Relaxed structures from a DFT study of interstitial H near the interface of SiO2 on 4H-SiC(1-100)

They can include metastable forms and reference structures, such as a clean host or a free molecule. Learned potentials proposed many of the starting structures, and made any amorphous part.

A periodic cell (C80H5O69Si112, charge +1), relaxed in r2SCAN:
266
Lattice="12.3112 0 0 0 10.0772 0 -0.1149 0.7693 25.09" pbc="T T T"
C 4.613 7.184 0.139
Si 7.63 5.16 0.17
Si 4.537 5.27 0.152
C 7.768 7.065 0.191
C 1.497 7.175 0.222
H 3.043 10.021 0.159
Si 10.757 5.137 0.325
Si 1.486 5.285 0.291
C 10.749 7.029 0.355
C 6.083 4.569 1.036
Si 6.17 7.766 1.035
Si 12.301 2.645 1.14
Si 6.105 2.685 1.118
Si 3.034 2.775 1.1
C 9.162 4.534 1.11
Si 3.063 7.754 1.11
C 6.175 9.648 1.144
Si 9.193 2.69 1.207
C -0.006 4.53 1.154
C 3.042 4.668 1.164
Si 9.221 7.753 1.181
Si 12.288 7.754 1.164
C 3.05 9.622 1.183
C 9.201 9.647 1.164
C 12.241 9.632 1.178
Si 1.505 0.187 2.022
Si 4.601 0.196 2.002
C 1.534 2.079 2.012
C 4.559 2.093 1.986
Si 7.673 0.182 2.07
Si 10.731 0.18 2.079
C 7.642 2.079 2.051
C 10.75 2.075 2.06
C 6.156 7.109 2.84
Si 3.05 5.242 2.923
Si 6.118 5.209 2.852
Si 9.19 5.205 2.893
Si 12.285 5.194 2.923
C 3.06 7.13 2.904
C 9.215 7.102 2.936
C 12.291 7.095 2.929
Si 1.517 2.698 3.792
Si 4.577 2.7 3.775
Si 7.66 2.698 3.807
Si 10.748 2.698 3.82
C 1.511 4.587 3.813
C 4.592 4.59 3.783
C 7.655 4.586 3.78
C 10.733 4.585 3.806
Si 1.519 7.74 3.804
Si 4.61 7.744 3.763
Si 7.671 7.729 3.793
Si 10.755 7.726 3.82
C 1.505 9.627 3.807
C 4.602 9.631 3.79
C 7.676 9.616 3.833
C 10.742 9.615 3.842
Si 3.053 0.173 4.677
Si 6.132 0.176 4.688
Si 9.21 0.176 4.719
Si 12.287 0.178 4.707
C -0.023 2.076 4.7
C 3.048 2.068 4.678
C 6.121 2.07 4.672
C 9.205 2.075 4.709
Si 1.497 5.217 5.575
Si 4.593 5.218 5.55
Si 7.671 5.217 5.554
Si 10.74 5.22 5.585
C 1.515 7.111 5.595
C 4.603 7.114 5.561
C 7.674 7.109 5.579
C 10.752 7.111 5.602
Si 3.042 2.688 6.441
Si 6.132 2.688 6.432
C 3.04 4.582 6.44
C 6.133 4.58 6.43
Si -0.031 2.702 6.471
Si 9.212 2.701 6.48
C 9.205 4.591 6.48
C 12.274 4.592 6.491
Si -0.025 7.738 6.489
Si 3.062 7.732 6.463
Si 6.14 7.734 6.455
Si 9.212 7.74 6.476
C -0.025 9.626 6.49
C 3.047 9.615 6.467
C 6.141 9.617 6.469
C 9.217 9.628 6.496
C 4.592 2.032 7.286
Si 4.594 10.225 7.331
C 1.504 2.076 7.354
C 7.664 2.078 7.352
C 10.754 2.086 7.39
Si 1.512 10.256 7.364
Si 7.676 10.26 7.361
Si 10.756 10.264 7.384
Si 3.011 5.216 8.196
Si 6.156 5.221 8.178
C 6.15 7.107 8.244
Si 9.21 5.231 8.258
Si 12.264 5.226 8.274
C -0.03 7.118 8.286
C 3.067 7.105 8.269
C 9.215 7.123 8.264
C 4.588 4.499 8.906
Si 4.594 2.631 9.02
Si 1.492 2.695 9.122
Si 7.666 2.71 9.119
C 7.648 4.601 9.117
Si 1.519 7.746 9.149
Si 4.63 7.708 9.142
Si 7.683 7.755 9.145
C 4.603 9.601 9.129
C 7.683 9.639 9.144
Si 10.756 2.713 9.175
C 1.502 4.589 9.156
C 10.731 4.607 9.207
Si 10.736 7.753 9.176
C 1.509 9.631 9.155
C 10.762 9.641 9.171
C 3.064 2.051 9.918
C 6.105 2.091 9.972
C 9.199 2.084 10.018
H 4.482 4.721 9.972
Si 3.065 10.223 10.012
Si 6.137 10.272 9.996
Si 9.224 10.277 10.042
C -0.01 2.102 10.105
Si -0.019 10.274 10.081
Si 1.499 5.256 10.925
Si 7.655 5.265 10.861
C 1.531 7.141 10.943
C 7.688 7.155 10.941
Si 10.731 5.265 11.007
C 4.683 7.149 10.989
C 10.72 7.157 10.989
Si 4.692 5.406 11.538
Si 3.056 2.697 11.622
Si 6.065 2.682 11.741
Si 9.223 2.692 11.785
C 3.041 4.599 11.814
C 9.133 4.571 11.779
Si 3.092 7.731 11.806
Si -0.031 7.776 11.814
C 3.081 9.588 11.813
C 6.152 9.711 11.774
C 9.233 9.703 11.837
Si -0.011 2.763 11.92
C -0.033 4.66 11.931
Si 9.192 7.829 11.882
Si 6.217 7.862 11.852
C -0.012 9.637 11.884
C 6.249 4.571 11.965
C 1.617 2.067 12.647
C 4.52 2.105 12.622
C 7.621 2.13 12.638
C 10.742 2.099 12.715
Si 1.566 10.238 12.702
Si 4.602 10.29 12.676
Si 7.673 10.341 12.682
Si 10.77 10.302 12.797
O 8.765 4.936 13.171
O 3.294 6.896 13.247
O 12.227 7.113 13.315
O 6.396 7.516 13.472
O 8.982 7.566 13.511
Si 7.254 4.426 13.609
Si 2.916 5.33 13.555
Si 0.029 5.516 13.629
H 10.671 2.492 13.74
O 2.11 2.553 13.949
O 7.372 2.811 13.919
H 4.643 9.824 14.076
Si 3.753 2.776 14.16
O 1.728 9.737 14.23
O 7.63 9.732 14.195
O 1.496 5.266 14.269
O 3.979 4.412 14.376
Si 7.676 8.103 14.358
O 10.823 9.832 14.363
O 11.318 5.084 14.793
O 6.7 5.113 14.919
O 4.187 2.07 15.513
O 2.794 7.754 15.728
Si 1.754 9.01 15.677
O 7.653 7.809 15.942
O 0.232 8.517 15.949
Si 11.184 9.41 15.896
O 10.988 3.087 16.448
Si 11.289 4.676 16.366
Si 6.098 5.174 16.427
O 5.063 6.422 16.427
O 9.952 8.666 16.592
O 11.513 0.613 16.799
Si 3.983 7.542 16.831
O 2.267 10.103 16.767
Si 4.172 2.845 16.944
O 5.464 3.79 16.966
O 2.928 3.871 17.074
O 0.411 4.935 17.117
O 10.07 5.447 17.069
O 4.614 9.043 17.096
Si 8.511 8.354 17.257
O 7.368 5.302 17.363
Si 11.679 2.035 17.471
O 0.918 2.433 17.694
Si 3.573 10.154 17.744
Si 1.503 3.94 17.823
O 4.144 1.583 17.961
O 7.772 9.644 17.953
Si 8.785 5.542 18.052
O 3.246 7.104 18.207
O 8.692 7.156 18.368
O 11.021 2.145 18.932
O 8.912 4.364 19.173
O 3.174 9.584 19.206
O 1.786 4.349 19.355
Si 8.019 10.204 19.496
Si 3.329 8.001 19.562
O 9.594 9.789 19.601
O 7.892 1.784 19.779
O 4.818 7.762 20.132
Si 8.565 3.238 20.329
O 11.692 8.146 20.329
Si 11.281 2.15 20.535
O 2.083 7.576 20.468
O 7.014 9.309 20.459
Si 10.674 9.366 20.727
Si 1.198 4.336 20.862
O 0.206 3.068 21.007
O 11.544 10.706 21.033
O 9.907 2.773 21.115
O 0.371 5.724 21.062
Si 0.601 7.33 21.062
Si 6.114 8.057 21.052
O 6.94 6.666 21.216
O 7.779 4.167 21.439
O 2.442 4.142 21.918
O 9.671 8.973 21.925
Si 7.801 5.64 22.149
O 9.241 6.419 22.339
O 5.496 8.326 22.516
O 0.609 7.896 22.564
Si 9.375 7.888 23.052
O 2.939 8.95 23.095
Si 2.749 4.5 23.466
Si 1.409 8.785 23.627
Si 4.477 8.918 23.595
O 4.1 5.41 23.734
O 7.306 5.467 23.699
O 0.779 10.302 23.673
O 4.967 10.484 23.724
O 7.651 0.891 23.842
O 10.5 0.861 23.872
O 1.463 5.413 23.884
O 8 8.239 23.891
H 10.699 5.487 24.007
O 10.652 8.126 24.03
Si 11.988 1.032 24.546
Si 6.175 1.109 24.535
O 2.863 3.252 24.545
Si 9.075 1.198 24.581
O 5.964 2.719 24.73
O -0.091 2.651 24.751
O 9.087 2.82 24.797

A periodic cell (C80H5O69Si112, charge +1), relaxed in r2SCAN:
266
Lattice="12.3112 0 0 0 10.0772 0 -0.1149 0.7693 25.09" pbc="T T T"
C 4.609 7.201 0.149
Si 7.627 5.175 0.179
Si 4.534 5.287 0.166
C 7.765 7.08 0.199
C 1.495 7.191 0.233
H 3.04 10.039 0.169
Si 10.755 5.152 0.341
Si 1.485 5.301 0.306
C 10.746 7.044 0.366
Si 6.166 7.783 1.043
Si 6.1 2.703 1.133
Si 3.032 2.793 1.118
C 6.08 4.587 1.052
C 9.158 4.551 1.125
Si 3.06 7.772 1.119
Si 9.189 2.707 1.22
Si 12.3 2.66 1.153
C -0.006 4.545 1.171
C 3.041 4.686 1.183
Si 9.218 7.769 1.189
Si 12.286 7.77 1.174
C 3.047 9.641 1.194
C 12.238 9.648 1.188
C 6.171 9.666 1.155
C 9.196 9.664 1.174
Si 1.502 0.204 2.033
Si 4.597 0.215 2.013
C 1.533 2.097 2.03
C 4.556 2.113 2.006
Si 7.669 0.2 2.08
Si 10.727 0.196 2.087
C 7.637 2.097 2.067
C 10.747 2.091 2.07
Si 6.114 5.229 2.866
Si 9.187 5.223 2.905
Si 12.286 5.211 2.939
Si 3.049 5.262 2.941
C 3.057 7.15 2.915
C 6.152 7.128 2.85
C 9.211 7.119 2.944
C 12.289 7.112 2.939
Si 1.514 2.715 3.81
Si 4.572 2.722 3.794
Si 7.657 2.716 3.823
Si 10.745 2.713 3.828
C 1.514 4.605 3.837
C 4.59 4.612 3.808
C 7.648 4.604 3.797
C 10.731 4.601 3.813
Si 7.668 7.748 3.799
Si 10.751 7.742 3.828
Si 1.515 7.758 3.814
Si 4.606 7.765 3.771
C 1.502 9.645 3.819
C 7.671 9.636 3.843
C 4.598 9.653 3.802
C 10.738 9.631 3.85
Si 3.048 0.194 4.69
Si 6.127 0.2 4.698
Si 9.207 0.192 4.728
Si 12.281 0.193 4.716
C 3.046 2.091 4.702
C 6.114 2.095 4.695
C 9.202 2.09 4.718
C 12.284 2.091 4.711
Si 1.5 5.235 5.603
Si 4.588 5.247 5.574
Si 7.674 5.239 5.568
Si 10.74 5.234 5.588
C 1.511 7.129 5.604
C 4.599 7.139 5.571
C 7.671 7.13 5.585
C 10.747 7.125 5.607
Si 3.032 2.708 6.469
Si 6.134 2.704 6.459
Si 9.213 2.714 6.488
Si 12.273 2.713 6.481
C 3.05 4.604 6.494
C 6.128 4.61 6.474
C 9.206 4.605 6.484
C 12.268 4.603 6.497
Si 3.054 7.753 6.472
Si 6.138 7.769 6.451
Si 9.212 7.755 6.485
Si 12.279 7.75 6.498
C 3.044 9.639 6.478
C 6.133 9.648 6.478
C 9.213 9.641 6.504
C 12.279 9.638 6.497
C 4.585 2.08 7.341
Si 4.587 10.254 7.348
C 1.493 2.085 7.364
C 7.665 2.089 7.36
C 10.748 2.096 7.401
Si 1.502 10.266 7.375
Si 7.675 10.271 7.371
Si 10.751 10.273 7.397
H 4.93 4.14 8.168
Si 6.246 5.327 8.199
C 6.154 7.16 8.241
Si 9.225 5.239 8.261
Si 12.249 5.232 8.279
Si 2.984 5.251 8.261
C 3.055 7.128 8.268
C 9.213 7.13 8.269
C 12.271 7.123 8.288
Si 4.557 2.577 9.128
Si 1.468 2.696 9.131
Si 7.662 2.708 9.125
C 4.564 4.575 9.129
C 7.664 4.605 9.111
Si 4.614 7.738 9.142
C 4.593 9.619 9.126
C 7.683 9.647 9.15
Si 10.747 2.717 9.191
C 1.472 4.589 9.155
C 10.725 4.609 9.218
Si 1.503 7.749 9.158
Si 7.695 7.771 9.163
Si 10.733 7.756 9.19
C 1.493 9.63 9.158
C 10.754 9.645 9.18
C 3.019 2.023 9.94
C 6.107 2.067 9.976
C 9.19 2.088 10.031
Si 3.045 10.203 10.023
Si 6.132 10.252 10.007
C -0.023 2.1 10.118
Si -0.029 10.273 10.095
Si 9.22 10.281 10.058
Si 1.481 5.237 10.923
Si 7.663 5.245 10.861
C 1.52 7.125 10.936
C 4.672 7.099 10.918
C 7.688 7.139 10.94
Si 4.678 5.219 11.023
Si 10.724 5.261 11.029
C 10.715 7.153 11
Si 3.032 2.688 11.635
Si 6.068 2.666 11.737
C 3.052 4.581 11.725
Si 9.213 2.686 11.808
C 9.128 4.562 11.787
Si 3.11 7.688 11.779
Si -0.028 7.766 11.821
Si 6.183 7.799 11.84
C 3.076 9.556 11.803
C 6.138 9.67 11.771
C 9.223 9.697 11.845
Si -0.016 2.754 11.941
C 6.217 4.543 11.858
C -0.04 4.649 11.934
Si 9.183 7.822 11.889
C -0.019 9.627 11.889
C 4.514 2.08 12.602
C 7.607 2.112 12.642
C 1.611 2.045 12.665
C 10.735 2.088 12.729
Si 1.566 10.213 12.705
Si 4.592 10.265 12.667
Si 7.653 10.322 12.688
Si 10.764 10.291 12.809
O 8.697 4.946 13.156
O 3.304 6.914 13.226
O 12.246 7.104 13.32
Si 7.16 4.446 13.544
Si 3.003 5.327 13.455
O 6.386 7.485 13.462
O 8.974 7.559 13.515
Si 0.083 5.506 13.626
H 10.666 2.478 13.755
O 7.303 2.832 13.892
O 2.124 2.519 13.963
Si 3.769 2.762 14.147
H 4.627 9.806 14.07
O 1.573 5.238 14.181
O 1.727 9.706 14.229
O 7.605 9.711 14.198
O 4.016 4.391 14.317
Si 7.655 8.081 14.352
O 10.822 9.819 14.372
O 11.384 5.084 14.804
O 6.637 5.124 14.87
O 4.215 2.066 15.503
O 2.796 7.731 15.741
Si 1.76 8.988 15.68
O 7.645 7.8 15.94
Si 11.186 9.401 15.907
O 0.234 8.508 15.964
Si 11.337 4.678 16.376
Si 6.111 5.159 16.403
O 11.022 3.091 16.452
O 5.076 6.405 16.464
O 9.948 8.662 16.6
O 11.516 0.609 16.806
Si 3.986 7.521 16.842
O 2.28 10.092 16.758
Si 4.203 2.83 16.938
O 5.493 3.776 16.968
O 2.959 3.854 17.085
O 0.459 4.928 17.126
O 10.13 5.454 17.096
O 4.622 9.021 17.102
O 7.434 5.262 17.269
Si 8.502 8.344 17.253
Si 11.7 2.031 17.475
O 0.94 2.42 17.709
Si 3.585 10.142 17.736
Si 1.537 3.924 17.834
O 4.171 1.565 17.951
Si 8.807 5.529 18.029
O 7.77 9.635 17.959
O 3.245 7.096 18.223
O 8.675 7.139 18.357
O 11.034 2.148 18.933
O 8.902 4.362 19.165
O 3.179 9.584 19.203
O 1.811 4.335 19.369
Si 8.02 10.203 19.497
Si 3.332 8.004 19.568
O 9.595 9.788 19.605
O 7.894 1.784 19.783
O 4.819 7.766 20.145
Si 8.566 3.242 20.326
O 11.693 8.149 20.34
Si 11.286 2.156 20.536
O 2.087 7.591 20.484
O 7.016 9.313 20.467
Si 10.675 9.371 20.732
Si 1.208 4.336 20.869
O 0.21 3.073 21.017
O 11.544 10.711 21.038
O 9.91 2.78 21.111
O 0.384 5.728 21.064
Si 0.606 7.335 21.07
Si 6.114 8.065 21.061
O 6.939 6.673 21.234
O 7.787 4.174 21.444
O 2.443 4.146 21.937
O 9.673 8.982 21.934
Si 7.803 5.645 22.158
O 9.242 6.428 22.355
O 5.496 8.343 22.526
O 0.609 7.899 22.575
Si 9.375 7.899 23.06
O 2.935 8.966 23.107
Si 2.748 4.51 23.481
Si 1.404 8.796 23.634
Si 4.474 8.934 23.602
O 7.308 5.473 23.711
O 0.772 10.312 23.682
O 4.962 10.501 23.735
O 4.098 5.423 23.751
O 7.645 0.909 23.853
O 10.496 0.88 23.884
O 1.463 5.424 23.901
O 7.999 8.254 23.9
H 10.698 5.498 24.024
O 10.651 8.139 24.041
Si 6.169 1.127 24.545
Si 11.985 1.047 24.555
Si 9.07 1.216 24.59
O 2.863 3.267 24.565
O 5.958 2.736 24.746
O -0.09 2.666 24.765
O 9.08 2.837 24.811

A periodic cell (C80H5O69Si112, net moment 1 μB), relaxed in r2SCAN:
266
Lattice="12.3112 0 0 0 10.0772 0 -0.1149 0.7693 25.09" pbc="T T T"
Si 7.634 5.18 0.183
Si 4.54 5.29 0.17
C 7.769 7.085 0.204
C 1.503 7.194 0.236
C 4.615 7.204 0.153
H 3.046 10.041 0.176
Si 10.768 5.158 0.337
Si 1.493 5.304 0.311
C 10.754 7.05 0.365
C 6.085 4.591 1.049
Si 6.109 2.707 1.137
Si 3.041 2.794 1.122
C 9.172 4.557 1.112
Si 3.067 7.774 1.129
Si 6.171 7.789 1.054
Si 0 2.662 1.152
Si 9.204 2.713 1.207
C 0.003 4.548 1.169
C 3.047 4.688 1.183
Si 9.225 7.775 1.192
Si 12.293 7.772 1.178
C 3.054 9.642 1.2
C 6.177 9.672 1.16
C 9.203 9.67 1.174
C 12.246 9.65 1.19
Si 1.508 0.204 2.042
Si 4.602 0.217 2.025
C 1.541 2.097 2.031
C 4.562 2.116 2.01
C 7.657 2.105 2.048
Si 7.676 0.21 2.086
Si 10.735 0.2 2.091
C 10.759 2.095 2.062
Si 6.122 5.237 2.867
Si 9.197 5.235 2.897
Si 12.294 5.211 2.943
Si 3.054 5.261 2.947
C 3.061 7.149 2.918
C 6.153 7.136 2.854
C 9.219 7.128 2.941
C 12.295 7.112 2.937
Si 1.521 2.714 3.815
Si 4.574 2.725 3.803
Si 7.694 2.739 3.811
Si 10.761 2.715 3.823
C 1.52 4.603 3.839
C 4.596 4.613 3.808
C 7.661 4.629 3.772
C 10.738 4.605 3.811
Si 10.757 7.745 3.831
Si 1.518 7.754 3.823
Si 4.607 7.764 3.785
Si 7.673 7.756 3.807
C 1.504 9.643 3.823
C 7.674 9.643 3.846
C 10.745 9.63 3.848
C 4.599 9.653 3.809
C 6.129 2.083 4.642
Si 3.049 0.186 4.706
Si 6.127 0.197 4.714
Si 9.214 0.192 4.73
Si 12.283 0.193 4.723
C -0.02 2.091 4.711
C 3.049 2.085 4.713
C 9.232 2.083 4.704
Si 1.504 5.228 5.614
Si 4.582 5.236 5.585
Si 10.749 5.244 5.595
Si 7.693 5.251 5.567
C 1.504 7.118 5.605
C 4.593 7.132 5.575
C 7.675 7.149 5.584
C 10.748 7.131 5.605
Si 6.662 2.95 6.176
Si 2.963 2.706 6.484
Si 9.238 2.733 6.477
Si 12.26 2.714 6.489
C 3.048 4.593 6.5
C 9.23 4.626 6.49
C 12.271 4.603 6.5
C 6.126 4.674 6.468
Si 3.044 7.731 6.483
Si 12.276 7.748 6.503
Si 6.131 7.755 6.476
Si 9.209 7.76 6.49
C 3.018 9.607 6.481
C 9.207 9.645 6.506
C 12.269 9.634 6.499
C 6.11 9.658 6.495
H 5.175 2.247 6.746
C 4.38 1.991 7.435
C 1.45 2.078 7.375
C 7.719 2.075 7.386
C 10.753 2.098 7.404
Si 4.536 10.205 7.387
Si 1.486 10.259 7.383
Si 7.663 10.269 7.378
Si 10.743 10.278 7.401
Si 6.118 5.236 8.248
Si 3.046 5.22 8.289
Si 9.212 5.243 8.268
Si 12.256 5.23 8.287
C 3.053 7.113 8.277
C 6.137 7.126 8.254
C 9.205 7.134 8.272
C 12.267 7.123 8.292
Si 1.47 2.698 9.146
Si 4.571 2.709 9.123
Si 7.659 2.717 9.137
C 7.653 4.603 9.103
Si 10.744 2.72 9.196
C 1.481 4.588 9.161
C 4.602 4.594 9.176
C 10.723 4.611 9.222
Si 1.505 7.743 9.162
Si 4.611 7.721 9.161
Si 7.67 7.755 9.16
Si 10.724 7.756 9.191
C 1.49 9.631 9.167
C 4.578 9.595 9.151
C 7.672 9.64 9.153
C 10.748 9.645 9.183
C 3.03 2.046 9.945
C 6.101 2.071 9.965
C 9.189 2.086 10.036
Si 3.045 10.224 10.031
Si 6.117 10.261 10.004
C -0.028 2.101 10.129
Si -0.035 10.275 10.098
Si 9.208 10.28 10.057
Si 1.475 5.236 10.931
Si 7.641 5.238 10.855
C 1.51 7.127 10.943
C 4.655 7.106 10.946
C 7.673 7.136 10.946
Si 4.639 5.217 10.998
Si 10.712 5.261 11.03
C 10.705 7.155 11.002
Si 3.018 2.699 11.639
Si 6.058 2.675 11.726
Si 9.202 2.689 11.809
C 3.023 4.587 11.761
C 9.114 4.565 11.787
Si 3.1 7.696 11.791
Si -0.038 7.766 11.822
Si 6.165 7.801 11.843
C 3.062 9.566 11.814
C 6.128 9.675 11.774
C 9.212 9.696 11.848
Si -0.027 2.756 11.949
C 6.2 4.549 11.867
C -0.054 4.652 11.942
Si 9.168 7.819 11.885
C -0.03 9.629 11.896
C 4.506 2.089 12.607
C 7.595 2.116 12.642
C 1.599 2.049 12.676
C 10.723 2.089 12.736
Si 1.556 10.221 12.708
Si 4.582 10.275 12.668
Si 7.639 10.328 12.685
Si 10.751 10.292 12.806
O 8.689 4.946 13.16
O 3.27 6.925 13.247
O 12.233 7.109 13.325
Si 7.146 4.448 13.534
Si 2.979 5.333 13.469
O 6.375 7.492 13.472
O 8.967 7.563 13.519
Si 0.071 5.51 13.628
H 10.651 2.478 13.762
O 7.299 2.835 13.896
O 2.115 2.518 13.978
Si 3.761 2.772 14.145
H 4.62 9.817 14.073
O 1.551 5.245 14.211
O 1.708 9.714 14.238
O 7.601 9.719 14.201
O 3.997 4.401 14.341
Si 7.647 8.088 14.348
O 10.813 9.823 14.377
O 11.367 5.095 14.812
O 6.638 5.122 14.876
O 4.205 2.074 15.506
Si 1.749 8.996 15.682
O 2.785 7.74 15.754
O 7.64 7.809 15.941
Si 11.177 9.408 15.906
O 0.225 8.515 15.979
Si 11.325 4.688 16.377
Si 6.104 5.163 16.398
O 11.009 3.101 16.462
O 5.072 6.414 16.466
O 9.945 8.671 16.614
O 11.505 0.618 16.81
Si 3.982 7.529 16.842
O 2.27 10.098 16.765
Si 4.193 2.84 16.934
O 5.482 3.787 16.978
O 2.949 3.863 17.093
O 0.443 4.936 17.138
O 10.119 5.463 17.103
O 4.616 9.03 17.105
O 7.418 5.27 17.283
Si 8.494 8.351 17.25
Si 11.691 2.039 17.476
O 0.931 2.428 17.714
Si 3.578 10.152 17.736
Si 1.527 3.932 17.837
O 4.161 1.576 17.953
Si 8.794 5.539 18.031
O 7.765 9.643 17.964
O 3.248 7.102 18.228
O 8.664 7.148 18.361
O 11.029 2.155 18.939
O 8.896 4.37 19.169
O 3.177 9.593 19.206
O 1.804 4.341 19.374
Si 8.019 10.209 19.499
Si 3.332 8.013 19.569
O 9.595 9.797 19.609
O 7.892 1.791 19.787
O 4.818 7.778 20.15
Si 8.562 3.25 20.329
O 11.694 8.159 20.346
Si 11.283 2.164 20.54
O 2.087 7.598 20.484
O 7.016 9.321 20.473
Si 10.674 9.379 20.736
Si 1.206 4.343 20.875
O 0.205 3.082 21.023
O 11.542 10.719 21.042
O 9.906 2.789 21.115
O 0.383 5.737 21.069
Si 0.608 7.344 21.076
Si 6.114 8.071 21.067
O 6.939 6.679 21.232
O 7.783 4.181 21.446
O 2.443 4.152 21.939
O 9.67 8.987 21.934
Si 7.803 5.654 22.161
O 9.243 6.435 22.35
O 5.499 8.345 22.531
O 0.616 7.907 22.579
Si 9.376 7.904 23.064
O 2.943 8.969 23.108
Si 2.752 4.517 23.486
Si 1.413 8.8 23.642
Si 4.48 8.937 23.612
O 4.102 5.43 23.749
O 7.309 5.483 23.71
O 0.781 10.316 23.682
O 4.971 10.503 23.736
O 7.651 0.916 23.858
O 10.505 0.878 23.884
O 1.468 5.433 23.901
O 8 8.257 23.9
H 10.722 5.512 24.017
O 10.654 8.144 24.038
Si 11.994 1.048 24.56
Si 6.175 1.131 24.554
Si 9.08 1.22 24.593
O 2.868 3.272 24.565
O 5.958 2.74 24.746
O -0.077 2.667 24.761
O 9.102 2.844 24.795
